Relaxed surfaces of SnPbNa2S3O12 (P213)

Miller indices refer to the conventional cell with roughly a = 10.3 Å. A slab's termination, or an adsorbate's site, needn't be the most stable one. Unless it was free, the lattice is the bulk crystal's, which may come from another functional.

A (301) slab (32 Na, 192 O, 16 Pb, 48 S and 16 Sn atoms), relaxed in r2SCAN with the first 186 atoms held:
304
Lattice="10.2866 0 0 0 32.5292 0 0 0 31.9586" pbc="T T F"
O 2.787 6.431 11.72
O 7.978 22.662 11.765
O 0.364 4.413 12.022
O 4.514 4.78 11.961
O 3.931 13.74 11.998
O 9.623 20.906 12.048
O 9.179 29.874 11.991
O 5.526 20.713 12.084
O 1.212 30.594 12.195
O 7.499 0.8 12.348
Pb 9.704 10.649 12.281
O 6.251 14.438 12.268
O 2.308 17.064 12.292
Sn 4.459 26.784 12.346
O 8.026 17.278 12.6
O 3.009 0.947 12.687
S 3.684 5.725 12.715
S 8.828 21.925 12.738
O 8.152 26.702 12.765
O 2.883 10.372 12.853
Sn 9.602 0.866 13.107
O 2.356 26.849 13.105
O 7.451 10.585 13.161
O 1.108 13.211 13.185
Pb 4.561 17.001 13.171
O 6.355 29.585 13.258
O 4.48 6.744 13.405
O 0.383 6.937 13.368
O 5.508 23.237 13.431
O 9.075 13.91 13.454
O 9.657 22.87 13.491
O 4.035 30.305 13.462
O 2.835 4.988 13.688
O 7.931 21.219 13.733
O 7.404 4.633 13.806
O 1.437 2.305 13.924
O 6.527 18.621 13.922
O 2.135 20.897 13.916
S 2.593 1.376 14.027
Na 3.494 12.428 13.999
S 7.694 17.657 13.975
Na 8.606 28.713 14.039
O 8.903 2.765 14.058
Na 6.793 6.966 14.123
O 9.922 9.126 14.148
S 10.259 13.344 14.104
O 3.707 19.069 14.091
Na 1.681 23.27 14.103
O 4.761 25.456 14.12
S 5.171 29.648 14.117
Pb 5.726 0.368 14.276
Sn 5.828 20.711 14.301
O 0.664 25.588 14.265
S 1.459 26.817 14.324
O 0.629 28.026 14.289
Pb 0.582 4.511 14.43
O 5.773 9.383 14.417
S 6.602 10.591 14.381
O 5.807 11.82 14.441
Sn 0.684 16.697 14.405
O 3.76 2.114 14.648
S 0.027 7.761 14.589
O 9.904 11.953 14.586
Na 6.824 14.139 14.603
O 8.85 18.339 14.615
S 5.116 24.065 14.602
O 4.779 28.283 14.557
Na 1.649 30.443 14.583
S 7.736 3.504 14.679
Na 3.463 8.696 14.667
S 2.551 19.751 14.731
Na 8.637 24.98 14.706
O 6.58 2.574 14.782
O 7.278 16.511 14.79
O 1.383 18.788 14.784
O 2.261 0.246 14.899
O 2.787 16.19 14.973
O 7.978 32.42 15.018
O 9.179 7.104 15.244
O 4.514 14.538 15.214
O 0.364 14.172 15.275
O 3.931 23.498 15.251
O 5.526 30.472 15.337
O 9.623 30.665 15.301
O 1.212 7.824 15.448
Pb 9.704 20.407 15.534
O 6.251 24.197 15.521
O 2.308 26.823 15.545
Sn 4.459 4.014 15.599
O 7.499 10.559 15.601
O 3.009 10.706 15.94
O 8.026 27.036 15.853
O 8.152 3.932 16.018
S 3.684 15.484 15.968
S 8.828 31.684 15.991
O 2.883 20.131 16.106
O 2.356 4.079 16.358
Sn 9.602 10.624 16.36
O 7.451 20.344 16.414
O 1.108 22.97 16.438
Pb 4.561 26.76 16.424
O 6.355 6.814 16.511
O 0.383 16.696 16.621
O 9.657 0.1 16.744
O 5.508 0.467 16.684
O 4.035 7.535 16.714
O 4.48 16.503 16.658
O 9.075 23.669 16.707
O 2.835 14.747 16.941
O 7.931 30.977 16.986
O 7.404 14.392 17.059
O 1.437 12.064 17.177
S 7.694 27.416 17.228
O 6.527 28.38 17.175
O 2.135 30.656 17.169
Na 8.606 5.942 17.292
S 2.593 11.134 17.28
O 8.903 12.524 17.311
Na 3.494 22.187 17.252
O 3.707 28.828 17.344
Na 1.681 0.499 17.356
O 4.761 2.685 17.373
S 5.171 6.878 17.37
Na 6.793 16.724 17.376
O 9.922 18.884 17.401
S 10.259 23.102 17.357
O 0.664 2.818 17.518
O 0.629 5.256 17.542
Pb 5.726 10.127 17.529
S 1.459 4.047 17.577
S 6.602 20.35 17.634
Sn 5.828 30.47 17.553
Pb 0.582 14.27 17.682
O 5.773 19.141 17.67
O 5.807 21.579 17.694
Sn 0.684 26.456 17.658
O 4.779 5.513 17.81
Na 1.649 7.673 17.836
S 0.027 17.519 17.841
O 9.904 21.711 17.839
S 5.116 1.294 17.855
O 3.76 11.873 17.901
S 7.736 13.263 17.932
Na 3.463 18.455 17.92
Na 6.824 23.898 17.855
O 8.85 28.098 17.868
Na 8.637 2.21 17.959
O 6.58 12.333 18.035
O 7.278 26.27 18.043
O 1.383 28.547 18.037
S 2.551 29.51 17.983
O 2.261 10.005 18.152
O 2.787 25.949 18.226
O 7.978 9.65 18.271
O 3.931 0.728 18.504
O 9.179 16.862 18.497
O 0.364 23.93 18.528
O 4.514 24.297 18.467
O 5.526 7.701 18.59
O 9.623 7.894 18.554
O 1.212 17.583 18.701
O 6.251 1.427 18.773
O 2.308 4.053 18.798
Pb 9.704 30.166 18.787
Sn 4.459 13.773 18.852
O 7.499 20.318 18.854
O 8.026 4.266 19.106
S 8.828 8.913 19.244
O 3.009 20.465 19.193
S 3.684 25.243 19.221
O 8.152 13.691 19.271
O 2.883 29.89 19.359
O 2.356 13.838 19.611
Sn 9.602 20.383 19.613
O 1.108 0.2 19.691
Pb 4.561 3.989 19.677
O 7.451 30.103 19.667
O 6.355 16.573 19.764
O 5.508 10.225 19.937
O 4.48 26.262 19.911
O 0.383 26.454 19.874
O 9.075 0.898 19.96
O 9.657 9.859 19.997
O 4.035 17.293 19.967
O 7.931 8.207 20.238
O 2.835 24.506 20.194
O 3.192 0.405 7.19
Sn 1.055 29.815 8.04
O 1.296 31.91 8.348
S 2.545 0.33 8.46
O 4.558 27.677 8.596
O 3.006 29.551 8.576
O 1.885 1.62 8.885
Pb 9.835 1.095 9.118
Sn 4.458 17.22 9.449
S 3.752 28.51 9.434
O 3.375 32.421 9.576
O 0.201 3.846 9.664
O 3.152 23.27 9.738
O 4.762 20.524 9.804
O 7.437 0.696 9.906
O 2.392 16.995 9.851
O 5.477 13.635 10.09
O 0.352 29.701 10.097
O 2.697 27.73 10.163
O 4.51 29.299 10.419
O 6.82 19.405 10.481
O 1.576 24.977 10.465
O 3.306 9.613 10.551
Na 3.443 2.035 10.697
O 8.806 25.65 10.681
O 7.376 27.61 10.658
S 5.488 19.853 10.852
S 2.635 24.023 10.861
O 9.934 31.901 10.88
S 9.868 3.693 10.966
O 8.48 4.102 10.998
O 1.613 11.33 11.029
O 0.653 15.81 11.03
O 4.737 15.778 10.978
O 0.668 18.25 10.986
Pb 5.827 23.367 10.972
Na 6.724 29.723 10.975
S 6.607 0.662 11.105
Na 1.886 13.626 11.096
S 1.471 17.034 11.053
O 5.681 1.813 11.162
Sn 0.853 6.932 11.203
O 4.674 18.557 11.197
Na 8.848 18.993 11.216
Pb 0.62 26.942 11.155
O 9.968 2.187 11.3
S 5.127 14.285 11.321
S 0.027 30.521 11.334
O 5.881 31.931 11.268
S 7.741 26.401 11.379
Na 3.533 31.144 11.405
S 2.37 10.128 11.499
O 3.808 24.814 11.453
O 6.506 25.508 11.474
Na 1.621 20.954 11.62
O 1.198 9.079 11.682
Na 6.479 3.831 11.779
Na 8.468 15.231 11.758
O 2.139 23.131 11.922
O 7.282 24.036 20.036
Na 1.336 10.807 20.18
Na 3.324 31.936 20.201
O 6.341 5.559 20.277
Na 6.764 26.214 20.339
S 7.513 4.51 20.46
O 1.363 21.659 20.485
O 8.951 22.353 20.506
S 10.271 0.353 20.638
Na 8.676 16.023 20.553
S 5.171 16.646 20.625
S 2.597 20.766 20.58
O 4.824 12.452 20.658
O 0.738 15.236 20.691
Na 3.705 28.175 20.743
Sn 5.997 7.707 20.755
O 0.538 12.826 20.797
Pb 5.763 20.225 20.803
O 9.817 28.61 20.762
Na 7.029 1.012 20.863
O 6.756 3.308 20.93
S 1.464 13.977 20.853
S 6.615 30.133 20.905
O 5.796 31.358 20.929
O 3.336 10.537 20.96
S 4.725 10.945 20.992
Na 1.581 17.445 20.984
Pb 0.683 23.8 20.987
O 5.811 28.917 20.972
O 9.88 31.39 20.981
O 4.791 15.266 21.079
S 7.778 23.145 21.098
S 0.345 27.314 21.107
Na 8.586 12.604 21.261
O 2.233 19.558 21.301
O 3.663 21.518 21.278
O 8.449 5.025 21.407
O 9.653 17.868 21.54
O 6.719 22.19 21.493
O 1.677 27.763 21.477
O 7.84 19.437 21.796
O 0.334 1.003 21.868
O 5.495 17.466 21.862
O 2.294 13.942 22.053
O 7.535 30.172 22.107
O 8.295 23.898 22.221
O 9.905 26.643 22.155
O 5.344 10.792 22.294
O 8.518 14.746 22.382
S 8.896 18.657 22.525
Sn 9.602 29.947 22.51
Pb 4.692 13.543 22.841
O 7.029 13.019 23.073
O 8.15 17.616 23.382
O 9.702 19.49 23.362
S 7.689 14.308 23.499
O 6.439 15.257 23.61
Sn 6.198 17.352 23.918
O 8.335 14.233 24.768

A (210) slab (24 Na, 144 O, 12 Pb, 36 S and 12 Sn atoms), relaxed in r2SCAN with the first 134 atoms held:
228
Lattice="10.2866 0 0 0 23.0016 0 0 0 30.8903" pbc="T T F"
O 2.308 6.048 11.73
O 0.629 7.787 11.692
O 0.364 1.893 11.794
Pb 9.704 15.32 11.786
O 4.514 2.195 12.01
Na 8.606 8.449 12.001
O 1.212 11.083 12.028
O 9.922 12.923 12.03
O 2.883 14.72 11.995
O 3.76 21.413 12.025
O 8.026 5.981 12.098
O 4.779 7.779 12.064
O 6.355 9.618 12.065
Na 3.463 12.252 12.092
O 9.657 18.506 12.083
O 8.903 22.29 12.068
Pb 4.561 5.382 12.307
O 5.508 18.808 12.3
O 5.773 12.915 12.401
O 7.451 14.653 12.364
O 6.58 21.644 12.445
S 5.171 9.055 12.718
O 4.035 9.983 12.719
Na 1.681 18.356 12.798
O 2.787 3.534 13.008
Sn 0.684 4.294 12.965
S 7.736 22.373 13.03
O 7.278 3.891 13.105
O 7.404 0.787 13.211
S 3.684 2.331 13.212
S 6.602 13.794 13.231
S 7.694 5.277 13.34
O 2.835 1.122 13.379
Pb 0.582 0.26 13.566
Na 1.649 9.288 13.609
S 5.116 18.566 13.713
O 3.931 17.706 13.772
O 6.527 5.996 13.983
Sn 4.459 22.084 14.041
O 7.499 12.909 14.07
O 5.807 14.621 14.142
O 5.526 8.775 14.163
O 1.108 16.493 14.238
O 8.85 5.307 14.274
O 9.623 8.937 14.274
O 9.904 14.612 14.338
Na 3.494 15.364 14.26
O 8.152 21.729 14.28
O 4.48 2.564 14.42
O 3.707 6.194 14.42
O 3.009 12.773 14.414
Na 8.637 19.139 14.434
O 4.761 19.89 14.356
O 0.383 2.726 14.531
O 6.251 18.009 14.456
O 0.664 19.881 14.552
O 2.356 21.593 14.623
O 1.383 5.505 14.711
Sn 9.602 12.419 14.653
O 9.075 16.797 14.922
S 10.259 15.937 14.981
Na 6.793 2.213 15.085
Pb 5.726 11.24 15.128
O 7.978 10.379 15.315
S 2.551 6.224 15.354
S 8.828 9.17 15.482
O 2.261 10.714 15.483
S 1.459 20.708 15.463
O 2.135 7.61 15.589
Sn 5.828 7.207 15.729
O 7.931 7.967 15.686
S 2.593 12.129 15.664
Na 6.824 16.147 15.895
O 9.179 1.518 15.975
S 0.027 2.446 15.976
O 1.437 12.859 16.249
O 2.308 19.849 16.33
O 0.629 21.588 16.293
Pb 9.704 6.119 16.387
O 0.364 15.694 16.394
O 1.212 1.883 16.628
O 9.922 3.722 16.63
O 2.883 5.52 16.596
O 3.76 12.212 16.625
O 4.514 15.996 16.611
Na 8.606 22.25 16.602
O 6.355 0.417 16.666
Na 3.463 3.052 16.692
O 9.657 9.305 16.684
O 8.903 13.09 16.669
O 8.026 19.782 16.699
O 4.779 21.58 16.664
O 5.508 9.608 16.9
Pb 4.561 19.183 16.907
O 5.773 3.714 17.001
O 7.451 5.453 16.964
O 6.58 12.443 17.046
O 4.035 0.783 17.319
S 5.171 22.856 17.318
Na 1.681 9.155 17.399
S 7.736 13.173 17.63
O 2.787 17.335 17.608
Sn 0.684 18.095 17.565
O 7.278 17.692 17.705
S 6.602 4.594 17.831
O 7.404 14.588 17.812
S 3.684 16.132 17.812
S 7.694 19.078 17.94
O 2.835 14.923 17.979
Na 1.649 0.087 18.21
Pb 0.582 14.061 18.166
S 5.116 9.365 18.313
O 3.931 8.505 18.372
Sn 4.459 12.883 18.641
O 6.527 19.797 18.583
O 7.499 3.709 18.671
O 5.807 5.421 18.742
O 1.108 7.292 18.838
O 5.526 22.576 18.764
O 9.904 5.412 18.938
Na 3.494 6.163 18.86
O 8.152 12.528 18.88
O 8.85 19.108 18.874
O 9.623 22.738 18.874
O 3.009 3.573 19.015
Na 8.637 9.938 19.035
O 4.761 10.689 18.956
O 4.48 16.365 19.02
O 3.707 19.995 19.02
O 6.251 8.809 19.057
O 0.383 16.527 19.131
O 0.664 10.681 19.152
O 2.356 12.392 19.224
Sn 9.602 3.218 19.253
O 5.148 17.168 7.293
O 7.447 0.557 7.548
O 7.563 14.35 7.483
Pb 5.148 14.738 7.476
Na 3.821 21.084 7.701
O 5.593 19.525 7.758
O 4.662 12.42 7.987
S 4.847 18.323 8.146
O 3.406 18.638 8.149
O 4.942 4.091 8.339
O 3.264 10.456 8.268
O 5.392 22.478 8.343
O 6.674 5.83 8.592
S 6.604 0.26 8.663
Sn 1.261 13.032 8.66
S 3.994 11.515 8.948
S 7.7 14.278 8.957
S 5.653 4.994 9.214
O 7.607 12.926 9.45
O 8.909 14.955 9.44
O 6.442 15.073 9.429
O 6.22 1.404 9.497
Sn 4.346 8.062 9.461
Na 1.607 18.381 9.464
Na 3.98 2.279 9.576
O 5.277 18.005 9.574
O 7.396 22.287 9.633
O 9.995 0.879 9.682
Na 8.719 5.228 9.747
O 2.982 12.381 9.727
O 3.606 15.363 9.731
O 9.658 18.171 9.689
O 1.498 2.512 9.751
O 4.572 5.954 9.832
O 2.906 21.614 9.781
O 0.155 11.799 9.945
Sn 9.484 21.842 9.912
O 0.625 6.099 9.967
O 2.365 7.797 10.028
O 4.919 11.002 9.96
O 1.332 14.619 10.146
O 9.452 3.16 10.171
S 0.213 2.145 10.314
O 6.205 4.305 10.406
Pb 5.811 20.572 10.352
S 2.53 15.375 10.733
O 8.023 19.646 10.703
S 1.441 6.91 10.849
Na 6.928 11.462 10.893
S 8.836 18.412 10.863
O 2.047 16.74 10.996
Sn 5.786 16.511 11.077
O 7.893 17.236 11.06
S 2.542 21.224 11.142
O 2.165 19.809 11.191
Na 7.16 2.403 11.284
S 10.268 11.59 11.423
O 9.125 10.692 11.61
O 1.435 22.069 11.652
Na 6.678 16.098 19.251
O 1.33 19.563 19.321
S 10.283 6.739 19.588
O 9.099 7.597 19.582
Pb 5.81 2.269 19.845
S 2.555 20.26 19.923
O 2.273 21.704 19.922
O 2.063 1.576 20.004
Na 6.954 6.974 20.005
O 7.964 1.048 20.089
S 1.491 11.445 20.112
S 8.845 22.86 20.108
Sn 5.813 21.033 20.164
O 7.96 21.626 20.24
S 2.605 2.92 20.263
O 8.627 15.89 20.312
S 10.031 16.298 20.494
O 1.499 3.733 20.899
O 2.346 10.639 20.939
O 0.599 12.34 20.875
Na 9.1 13.527 20.917
Pb 9.884 19.78 20.887
O 0.416 6.486 21.009
O 3.735 2.835 21.217
O 0.482 15.263 21.181
O 8.991 3.974 21.31
O 10.074 17.586 21.258
O 2.743 19.768 21.271
O 9.713 22.872 21.293
Na 1.619 0.077 21.546
O 7.096 5.48 21.639
O 6.783 3.086 21.853
S 7.666 4.239 22.12
Pb 0.396 4.895 22.561
O 8.139 4.298 23.496

A (310) slab (32 Na, 192 O, 16 Pb, 48 S and 16 Sn atoms), relaxed in r2SCAN with the first 150 atoms held:
304
Lattice="10.2866 0 0 0 32.5292 0 0 0 29.6578" pbc="T T F"
O 3.707 14.254 11.711
O 8.903 30.521 11.659
O 0.364 0.609 11.756
Na 6.793 10.219 11.806
O 5.526 16.845 11.822
Na 1.681 26.523 11.826
O 1.383 13.53 11.901
O 6.58 29.827 11.941
O 4.514 0.877 12.013
O 9.623 16.99 11.954
O 2.308 4.731 12.28
O 7.499 20.951 12.315
O 0.629 6.458 12.489
O 8.026 4.613 12.636
O 9.179 9.404 12.589
S 2.551 14.151 12.64
O 3.009 20.768 12.636
O 5.807 22.636 12.627
S 7.736 30.467 12.623
S 0.027 10.323 12.721
O 3.931 25.741 12.698
Pb 4.561 3.989 12.757
Sn 9.602 20.383 12.822
O 9.904 22.599 12.82
Na 3.494 23.354 12.849
S 5.116 26.601 12.761
O 4.779 6.397 12.856
Na 8.606 7.069 12.889
O 1.108 24.475 12.987
O 7.404 31.843 13.003
O 6.355 8.218 13.117
O 2.135 15.49 13.068
Pb 5.726 19.149 13.126
S 3.684 0.842 13.222
O 2.787 2.061 13.19
Sn 5.828 15.071 13.15
O 7.931 15.83 13.215
S 8.828 17.049 13.183
O 7.978 18.27 13.189
O 2.835 32.151 13.216
O 7.278 2.401 13.337
Sn 0.684 2.82 13.255
O 1.212 9.674 13.288
Pb 0.582 31.271 13.279
O 2.261 18.578 13.402
O 6.251 25.945 13.418
Na 3.463 10.822 13.516
O 9.922 11.494 13.549
Pb 9.704 13.902 13.647
S 10.259 23.819 13.644
Na 8.637 27.067 13.556
O 4.761 27.821 13.585
Sn 4.459 30.037 13.583
S 5.171 7.568 13.684
O 9.075 24.679 13.707
S 7.694 3.74 13.765
O 4.035 8.487 13.816
O 2.883 13.278 13.769
S 2.593 19.953 13.782
O 0.664 27.785 13.777
O 8.152 29.653 13.769
O 5.773 11.434 13.916
O 7.451 13.16 14.125
O 2.356 29.469 14.09
O 9.657 17.014 14.392
O 4.48 0.901 14.451
O 6.527 4.361 14.503
O 1.437 20.593 14.464
O 0.383 1.046 14.583
Na 1.649 7.673 14.599
O 5.508 17.282 14.649
Na 6.824 23.898 14.579
O 8.85 3.637 14.694
O 3.76 19.9 14.745
S 1.459 28.474 14.796
S 6.602 12.187 14.861
O 8.903 20.762 14.912
O 3.707 4.495 14.964
O 0.364 23.379 15.009
Na 6.793 0.46 15.059
O 5.526 7.086 15.075
Na 1.681 16.764 15.079
O 1.383 3.771 15.154
O 9.623 7.231 15.207
O 6.58 20.069 15.194
O 4.514 23.648 15.266
O 2.308 27.502 15.533
O 7.499 11.192 15.568
O 0.629 29.228 15.742
O 9.179 32.175 15.842
S 2.551 4.392 15.893
O 3.009 11.009 15.889
O 5.807 12.877 15.88
S 7.736 20.708 15.876
O 8.026 27.383 15.889
S 0.027 0.564 15.974
O 3.931 15.983 15.95
S 5.116 16.842 16.014
Pb 4.561 26.76 16.01
Sn 9.602 10.624 16.075
O 9.904 12.84 16.073
Na 3.494 13.595 16.102
O 4.779 29.167 16.109
Na 8.606 29.84 16.142
O 1.108 14.716 16.24
O 2.135 5.732 16.321
O 7.404 22.084 16.256
Sn 5.828 5.312 16.403
S 8.828 7.291 16.436
O 7.978 8.511 16.442
Pb 5.726 9.391 16.379
O 2.787 24.832 16.443
O 6.355 30.988 16.37
O 7.931 6.071 16.468
Pb 0.582 21.512 16.532
O 2.835 22.392 16.469
S 3.684 23.612 16.475
Sn 0.684 25.591 16.508
O 1.212 32.444 16.541
O 7.278 25.171 16.59
O 2.261 8.819 16.655
O 6.251 16.187 16.671
Na 3.463 1.063 16.769
O 9.922 1.735 16.802
Na 8.637 17.308 16.809
O 4.761 18.062 16.838
Sn 4.459 20.278 16.836
Pb 9.704 4.143 16.9
S 10.259 14.061 16.897
S 5.171 30.338 16.937
O 2.883 3.52 17.022
S 2.593 10.194 17.035
O 9.075 14.92 16.96
O 0.664 18.026 17.03
O 8.152 19.894 17.022
S 7.694 26.511 17.018
O 4.035 31.257 17.069
O 5.773 1.675 17.169
O 2.356 19.711 17.343
O 7.451 3.401 17.377
O 9.657 7.255 17.645
O 1.437 10.834 17.717
O 4.48 23.672 17.704
Na 6.824 14.139 17.832
O 0.383 23.817 17.836
O 6.527 27.131 17.756
O 5.508 7.523 17.902
O 8.85 26.408 17.947
Na 1.649 30.443 17.852
O 3.76 10.141 17.998
O 7.446 32.278 7.419
O 5.526 30.818 7.925
O 5.43 4.52 8.099
O 0.166 20.846 8.175
S 6.575 31.739 8.416
O 8.685 8.679 8.528
Na 6.954 10.538 8.479
O 3.468 24.829 8.502
O 7.126 6.797 8.744
Na 1.886 26.671 8.669
Sn 4.956 6.513 8.853
O 4.744 10.972 8.896
O 9.932 26.537 8.894
O 2.247 22.745 9.019
O 5.989 0.187 9.347
Pb 10.195 23.082 9.31
S 5.419 3.809 9.436
S 0.162 20.066 9.426
O 2.895 30.384 9.396
O 7.426 30.765 9.353
S 7.838 7.912 9.461
O 7.5 12.538 9.461
O 9.424 19.035 9.459
O 7.785 27.489 9.512
Sn 9.543 30.283 9.549
O 4.335 2.869 9.554
O 2.852 9.62 9.645
Pb 4.68 13.865 9.587
O 8.2 14.863 9.645
S 2.875 24.006 9.558
O 10.036 32.299 9.55
Na 3.646 0.651 9.71
O 6.152 17.754 9.68
Pb 5.772 29.095 9.743
O 1.402 1.508 9.773
O 6.718 3.27 9.793
O 4.35 16.135 9.774
O 1.48 19.503 9.761
S 3.742 10.741 9.948
O 2.872 12.031 9.943
Na 8.322 17.207 9.943
O 6.814 8.817 10.027
S 8.946 26.686 9.961
Sn 0.736 12.528 10.11
Sn 6.327 24.801 10.108
O 1.746 24.774 10.18
S 0.16 1.002 10.319
O 9.326 1.943 10.282
Pb 0.75 8.262 10.274
Na 3.425 20.722 10.256
O 8.403 25.267 10.256
O 2.423 28.167 10.281
Na 8.757 4.126 10.405
O 5.132 5.023 10.376
S 7.807 13.663 10.356
S 5.013 17.295 10.446
O 8.683 7.294 10.51
O 10.121 21.127 10.507
O 0.559 4.938 10.604
O 3.877 23.596 10.563
S 2.597 29.604 10.581
O 2.292 6.611 10.734
O 4.005 18.325 10.695
O 7.3 22.86 10.75
O 5.661 21.053 10.787
O 6.512 13.94 11.135
Na 7.04 1.159 11.197
O 9.523 27.191 11.205
O 4.366 10.663 11.267
O 0.395 10.796 11.304
O 8.843 13.237 11.341
O 1.394 30.112 11.287
Na 1.721 17.776 11.362
O 5.537 26.982 11.391
S 1.43 5.647 11.526
O 3.808 29.71 11.505
S 6.533 21.881 11.605
S 6.573 2.486 18.132
S 1.39 18.78 18.053
O 8.951 10.952 18.153
O 0.393 13.679 18.267
Na 6.865 22.885 18.296
O 3.699 27.424 18.317
O 6.538 10.55 18.371
O 5.538 29.866 18.354
O 9.509 29.999 18.391
Na 1.897 6.973 18.461
O 4.38 13.47 18.453
O 1.369 26.722 18.523
O 7.435 1.521 18.923
O 2.157 17.801 18.908
O 0.517 19.609 18.871
O 9.149 22.337 18.963
O 3.54 0.839 19.148
O 5.702 3.194 19.054
S 7.74 11.058 19.077
O 9.021 17.065 19.094
O 4.978 19.535 19.151
S 10.156 23.366 19.212
O 10.275 3.109 19.282
Na 3.614 4.007 19.253
S 5.304 7.131 19.339
S 2.664 26.998 19.302
O 4.183 6.189 19.376
O 7.566 12.494 19.377
O 3.26 15.394 19.402
Na 8.568 19.939 19.401
Pb 5.894 32.399 19.384
O 6.89 15.888 19.478
Sn 5.88 28.133 19.548
Sn 1.184 15.861 19.55
O 1.671 31.845 19.631
S 3.803 13.975 19.697
Na 3.178 23.454 19.715
O 8.016 28.631 19.715
S 8.886 29.92 19.71
O 1.575 4.862 19.865
O 6.546 6.625 19.885
Na 8.79 7.482 19.947
Pb 0.629 11.566 19.915
O 6.623 21.158 19.897
O 9.494 24.527 19.884
O 1.009 22.908 19.978
O 3.057 25.798 20.013
O 7.995 31.042 20.013
O 9.479 5.263 20.104
O 4.893 8.363 20.108
Sn 4.4 10.378 20.109
O 2.642 13.172 20.146
S 8.019 16.655 20.099
Pb 9.824 26.796 20.071
S 2.694 0.221 20.197
S 0.276 4.324 20.222
S 5.305 20.595 20.232
O 4.281 21.626 20.199
O 2.357 28.124 20.197
O 0.846 7.946 20.311
O 2.283 9.897 20.305
O 8.038 10.277 20.262
Pb 5.052 17.579 20.348
O 7.391 17.916 20.639
Sn 10.099 1.62 20.805
O 4.789 14.124 20.764
O 9.887 29.69 20.762
O 1.983 1.335 20.913
Na 7.03 13.991 20.989
O 3.542 31.983 21.13
S 1.432 8.923 21.242
O 8.611 15.833 21.155
Na 1.811 30.123 21.179
O 5.31 19.815 21.483
O 0.286 3.612 21.559
O 0.383 9.843 21.733
O 2.303 8.383 22.239
